Relaxed structures from a DFT study of CH3CH2CHC adsorbed on Ir(111)

They can include metastable forms and reference structures, such as a clean host or a free molecule. Learned potentials proposed many of the starting structures, and made any amorphous part.

A slab (C4H6Ir96), relaxed in rev-vdW-DF2 with the first 64 atoms held:
106
Lattice="10.9144 0 0 -5.4572 9.4522 0 0 0 30" pbc="T T F"
Ir 1.364 0.788 6
Ir 4.093 0.788 6
Ir 6.822 0.788 6
Ir 9.55 0.788 6
Ir 0 3.151 6
Ir 2.729 3.151 6
Ir 5.457 3.151 6
Ir 8.186 3.151 6
Ir -1.364 5.514 6
Ir 1.364 5.514 6
Ir 4.093 5.514 6
Ir 6.822 5.514 6
Ir -2.729 7.877 6
Ir 0 7.877 6
Ir 2.729 7.877 6
Ir 5.457 7.877 6
Ir 0 0 8.228
Ir 2.729 0 8.228
Ir 5.457 0 8.228
Ir 8.186 0 8.228
Ir -1.364 2.363 8.228
Ir 1.364 2.363 8.228
Ir 4.093 2.363 8.228
Ir 6.822 2.363 8.228
Ir -2.729 4.726 8.228
Ir 0 4.726 8.228
Ir 2.729 4.726 8.228
Ir 5.457 4.726 8.228
Ir -4.093 7.089 8.228
Ir -1.364 7.089 8.228
Ir 1.364 7.089 8.228
Ir 4.093 7.089 8.228
Ir 0 1.575 10.456
Ir 2.729 1.575 10.456
Ir 5.457 1.575 10.456
Ir 8.186 1.575 10.456
Ir -1.364 3.938 10.456
Ir 1.364 3.938 10.456
Ir 4.093 3.938 10.456
Ir 6.822 3.938 10.456
Ir -2.729 6.301 10.456
Ir 0 6.301 10.456
Ir 2.729 6.301 10.456
Ir 5.457 6.301 10.456
Ir -4.093 8.665 10.456
Ir -1.364 8.665 10.456
Ir 1.364 8.665 10.456
Ir 4.093 8.665 10.456
Ir 1.364 0.788 12.684
Ir 4.093 0.788 12.684
Ir 6.822 0.788 12.684
Ir 9.55 0.788 12.684
Ir 0 3.151 12.684
Ir 2.729 3.151 12.684
Ir 5.457 3.151 12.684
Ir 8.186 3.151 12.684
Ir -1.364 5.514 12.684
Ir 1.364 5.514 12.684
Ir 4.093 5.514 12.684
Ir 6.822 5.514 12.684
Ir -2.729 7.877 12.684
Ir 0 7.877 12.684
Ir 2.729 7.877 12.684
Ir 5.457 7.877 12.684
Ir -1.358 2.355 14.896
Ir 1.365 2.362 14.901
Ir 4.097 2.368 14.894
Ir 6.826 2.363 14.909
Ir -2.721 4.722 14.896
Ir 0.01 4.724 14.895
Ir 2.744 4.738 14.912
Ir 5.464 4.738 14.914
Ir -1.361 7.085 14.908
Ir 1.376 7.092 14.898
Ir 4.091 7.09 14.889
Ir 6.817 7.077 14.914
Ir -2.73 9.447 14.892
Ir 0.006 9.448 14.897
Ir 2.731 9.44 14.898
Ir 5.456 9.432 14.913
Ir 0.012 1.567 17.085
Ir 2.74 1.567 17.08
Ir 5.464 1.569 17.082
Ir 8.209 1.563 17.085
Ir -1.344 3.926 17.081
Ir 1.375 3.93 17.084
Ir 4.107 3.891 17.073
Ir 6.852 3.912 17.087
Ir -2.69 6.289 17.085
Ir 0.019 6.287 17.085
Ir -4.044 8.673 17.073
Ir -1.356 8.661 17.082
Ir 1.333 8.682 17.076
Ir 2.685 6.272 17.174
Ir 5.537 6.259 17.174
Ir 4.098 8.71 17.176
C 4.05 7.101 18.38
C 4.972 6.589 19.332
H 6.522 4.247 19.74
H 4.038 4.683 19.665
H 5.667 7.32 19.766
C 4.719 5.378 20.192
C 5.997 4.664 20.619
H 6.694 5.35 21.125
H 4.171 5.727 21.089
H 5.772 3.832 21.302

A slab (C4H6Ir96), relaxed in rev-vdW-DF2 with the first 64 atoms held:
106
Lattice="10.9144 0 0 -5.4572 9.4522 0 0 0 30" pbc="T T F"
Ir 1.364 0.788 6
Ir 4.093 0.788 6
Ir 6.822 0.788 6
Ir 9.55 0.788 6
Ir 0 3.151 6
Ir 2.729 3.151 6
Ir 5.457 3.151 6
Ir 8.186 3.151 6
Ir -1.364 5.514 6
Ir 1.364 5.514 6
Ir 4.093 5.514 6
Ir 6.822 5.514 6
Ir -2.729 7.877 6
Ir 0 7.877 6
Ir 2.729 7.877 6
Ir 5.457 7.877 6
Ir 0 0 8.228
Ir 2.729 0 8.228
Ir 5.457 0 8.228
Ir 8.186 0 8.228
Ir -1.364 2.363 8.228
Ir 1.364 2.363 8.228
Ir 4.093 2.363 8.228
Ir 6.822 2.363 8.228
Ir -2.729 4.726 8.228
Ir 0 4.726 8.228
Ir 2.729 4.726 8.228
Ir 5.457 4.726 8.228
Ir -4.093 7.089 8.228
Ir -1.364 7.089 8.228
Ir 1.364 7.089 8.228
Ir 4.093 7.089 8.228
Ir 0 1.575 10.456
Ir 2.729 1.575 10.456
Ir 5.457 1.575 10.456
Ir 8.186 1.575 10.456
Ir -1.364 3.938 10.456
Ir 1.364 3.938 10.456
Ir 4.093 3.938 10.456
Ir 6.822 3.938 10.456
Ir -2.729 6.301 10.456
Ir 0 6.301 10.456
Ir 2.729 6.301 10.456
Ir 5.457 6.301 10.456
Ir -4.093 8.665 10.456
Ir -1.364 8.665 10.456
Ir 1.364 8.665 10.456
Ir 4.093 8.665 10.456
Ir 1.364 0.788 12.684
Ir 4.093 0.788 12.684
Ir 6.822 0.788 12.684
Ir 9.55 0.788 12.684
Ir 0 3.151 12.684
Ir 2.729 3.151 12.684
Ir 5.457 3.151 12.684
Ir 8.186 3.151 12.684
Ir -1.364 5.514 12.684
Ir 1.364 5.514 12.684
Ir 4.093 5.514 12.684
Ir 6.822 5.514 12.684
Ir -2.729 7.877 12.684
Ir 0 7.877 12.684
Ir 2.729 7.877 12.684
Ir 5.457 7.877 12.684
Ir -1.36 2.363 14.907
Ir 1.369 2.355 14.896
Ir 4.094 2.363 14.904
Ir 6.825 2.367 14.892
Ir -2.73 4.737 14.903
Ir 0.003 4.723 14.895
Ir 2.734 4.723 14.895
Ir 5.465 4.734 14.921
Ir -4.087 7.088 14.889
Ir -1.368 7.087 14.896
Ir 1.368 7.085 14.909
Ir 4.108 7.082 14.917
Ir -5.449 9.436 14.903
Ir -2.723 9.435 14.904
Ir -0.002 9.448 14.895
Ir 2.738 9.447 14.898
Ir 0.015 1.572 17.083
Ir 2.735 1.566 17.086
Ir 5.47 1.57 17.081
Ir 8.192 1.57 17.082
Ir -1.351 3.932 17.087
Ir 1.374 3.927 17.08
Ir 4.09 3.917 17.083
Ir 6.836 3.891 17.075
Ir 0.008 6.291 17.09
Ir 2.718 6.284 17.081
Ir -1.313 8.677 17.076
Ir 1.376 8.66 17.082
Ir 4.066 8.682 17.077
Ir -2.659 6.264 17.177
Ir 5.413 6.265 17.171
Ir -4.081 8.719 17.171
C -4.013 7.122 18.375
C 5.983 6.583 19.318
H 4.722 8.302 19.593
H 6.266 5.621 19.766
C 5.084 7.434 20.178
H 4.195 6.845 20.457
H -4.234 8.557 21.143
C 5.825 7.926 21.426
H 6.206 7.082 22.021
H 5.154 8.518 22.064

A slab (C4H6Ir96), relaxed in rev-vdW-DF2 with the first 64 atoms held:
106
Lattice="10.9144 0 0 -5.4572 9.4522 0 0 0 30" pbc="T T F"
Ir 1.364 0.788 6
Ir 4.093 0.788 6
Ir 6.822 0.788 6
Ir 9.55 0.788 6
Ir 0 3.151 6
Ir 2.729 3.151 6
Ir 5.457 3.151 6
Ir 8.186 3.151 6
Ir -1.364 5.514 6
Ir 1.364 5.514 6
Ir 4.093 5.514 6
Ir 6.822 5.514 6
Ir -2.729 7.877 6
Ir 0 7.877 6
Ir 2.729 7.877 6
Ir 5.457 7.877 6
Ir 0 0 8.228
Ir 2.729 0 8.228
Ir 5.457 0 8.228
Ir 8.186 0 8.228
Ir -1.364 2.363 8.228
Ir 1.364 2.363 8.228
Ir 4.093 2.363 8.228
Ir 6.822 2.363 8.228
Ir -2.729 4.726 8.228
Ir 0 4.726 8.228
Ir 2.729 4.726 8.228
Ir 5.457 4.726 8.228
Ir -4.093 7.089 8.228
Ir -1.364 7.089 8.228
Ir 1.364 7.089 8.228
Ir 4.093 7.089 8.228
Ir 0 1.575 10.456
Ir 2.729 1.575 10.456
Ir 5.457 1.575 10.456
Ir 8.186 1.575 10.456
Ir -1.364 3.938 10.456
Ir 1.364 3.938 10.456
Ir 4.093 3.938 10.456
Ir 6.822 3.938 10.456
Ir -2.729 6.301 10.456
Ir 0 6.301 10.456
Ir 2.729 6.301 10.456
Ir 5.457 6.301 10.456
Ir -4.093 8.665 10.456
Ir -1.364 8.665 10.456
Ir 1.364 8.665 10.456
Ir 4.093 8.665 10.456
Ir 1.364 0.788 12.684
Ir 4.093 0.788 12.684
Ir 6.822 0.788 12.684
Ir 9.55 0.788 12.684
Ir 0 3.151 12.684
Ir 2.729 3.151 12.684
Ir 5.457 3.151 12.684
Ir 8.186 3.151 12.684
Ir -1.364 5.514 12.684
Ir 1.364 5.514 12.684
Ir 4.093 5.514 12.684
Ir 6.822 5.514 12.684
Ir -2.729 7.877 12.684
Ir 0 7.877 12.684
Ir 2.729 7.877 12.684
Ir 5.457 7.877 12.684
Ir 0.004 0.008 14.898
Ir 2.733 0.002 14.908
Ir 8.188 0.001 14.9
Ir -1.348 2.377 14.915
Ir 1.373 2.375 14.916
Ir 4.101 2.36 14.895
Ir 6.831 2.363 14.893
Ir -2.715 4.729 14.899
Ir -0.001 4.726 14.89
Ir 2.723 4.713 14.917
Ir 5.46 4.722 14.908
Ir -4.087 7.085 14.897
Ir -1.363 7.079 14.895
Ir 1.364 7.069 14.912
Ir 4.093 7.084 14.888
Ir 0.007 9.444 14.895
Ir 0.017 1.528 17.079
Ir 2.761 1.552 17.083
Ir 5.476 1.564 17.08
Ir 8.191 1.568 17.08
Ir 4.133 3.925 17.086
Ir 6.843 3.924 17.084
Ir -2.759 6.319 17.075
Ir 2.779 6.312 17.071
Ir 5.465 6.299 17.081
Ir -4.082 8.655 17.081
Ir -1.341 8.655 17.084
Ir 1.378 8.658 17.084
Ir 4.103 8.655 17.078
Ir -1.402 3.917 17.182
Ir 1.443 3.9 17.187
Ir 0.003 6.351 17.168
C -0.04 4.752 18.392
H 0.037 1.534 19.323
C 0.931 4.343 19.346
H 1.62 5.141 19.653
H -1.226 2.559 20.06
C -0.21 2.167 20.21
C 0.816 3.267 20.4
H 1.821 2.835 20.543
H -0.213 1.481 21.07
H 0.592 3.802 21.344
